Relaxed crystal structures

Fe7Co9 (Pm-3m), relaxed in r2SCAN:
{"group": "Pm-3m", "cell": {"a": 5.664}, "sites": [["Co", "1a", 0, 0, 0], ["Fe", "1b", 0.5, 0.5, 0.5], ["Fe", "3c", 0, 0.5, 0.5], ["Fe", "3d", 0.5, 0, 0], ["Co", "8g", 0.2497, 0.2497, 0.2497]]}

Fe8Co3Pd5 (Pm-3m), relaxed in r2SCAN:
{"group": "Pm-3m", "cell": {"a": 5.945}, "sites": [["Pd", "1a", 0, 0, 0], ["Pd", "1b", 0.5, 0.5, 0.5], ["Co", "3c", 0, 0.5, 0.5], ["Pd", "3d", 0.5, 0, 0], ["Fe", "8g", 0.2538, 0.2538, 0.2538]]}

Fe11Rh2Pt3 (Pm-3m), relaxed in r2SCAN:
{"group": "Pm-3m", "cell": {"a": 5.94}, "sites": [["Rh", "1a", 0, 0, 0], ["Rh", "1b", 0.5, 0.5, 0.5], ["Pt", "3c", 0, 0.5, 0.5], ["Fe", "3d", 0.5, 0, 0], ["Fe", "8g", 0.2454, 0.2454, 0.2454]]}

Fe11Co3Au2 (Pm-3m), relaxed in r2SCAN:
{"group": "Pm-3m", "cell": {"a": 5.852}, "sites": [["Au", "1a", 0, 0, 0], ["Au", "1b", 0.5, 0.5, 0.5], ["Co", "3c", 0, 0.5, 0.5], ["Fe", "3d", 0.5, 0, 0], ["Fe", "8g", 0.2504, 0.2504, 0.2504]]}

Fe11Co3Zn2 (Pm-3m), relaxed in r2SCAN:
{"group": "Pm-3m", "cell": {"a": 5.731}, "sites": [["Zn", "1a", 0, 0, 0], ["Zn", "1b", 0.5, 0.5, 0.5], ["Co", "3c", 0, 0.5, 0.5], ["Fe", "3d", 0.5, 0, 0], ["Fe", "8g", 0.2509, 0.2509, 0.2509]]}
